Relaxed surfaces of Fe4AlGe (P3m1)

Miller indices refer to the conventional cell with roughly a = 4.1 Å, c = 5.0 Å. A slab's termination, or an adsorbate's site, needn't be the most stable one. Unless it was free, the lattice is the bulk crystal's, which may come from another functional.

A (01-12) slab (5 Al, 20 Fe and 5 Ge atoms, net moment 50.6 μB), relaxed in r2SCAN with the first 6 atoms held:
30
Lattice="4.0941 0 0 0 8.7183 0 0 0 22.6497" pbc="T T F"
Ge 0 2.948 11.195
Fe 2.047 7.283 11.229
Fe 2.047 1.417 11.304
Fe 0 5.786 11.29
Fe 2.047 4.239 11.422
Al 0 8.575 11.454
Ge 0 5.899 6.878
Al 0 2.77 7.109
Fe 2.047 1.408 7.158
Fe 2.047 4.438 7.27
Fe 0 8.717 7.322
Fe 2.047 7.133 7.404
Fe 0 4.347 9.053
Ge 2.047 0.044 9.231
Fe 2.047 2.869 9.244
Fe 0 7.196 9.193
Fe 0 1.402 9.325
Al 2.047 5.666 9.466
Ge 2.047 5.941 13.137
Fe 2.047 8.653 13.251
Fe 0 4.338 13.434
Fe 0 1.279 13.504
Al 2.047 2.662 13.503
Fe 0 7.26 13.702
Fe 2.047 4.541 15.059
Fe 0 2.816 15.34
Fe 2.047 1.004 15.411
Fe 2.047 7.112 15.39
Al 0 5.61 15.929
Ge 0 8.534 15.967
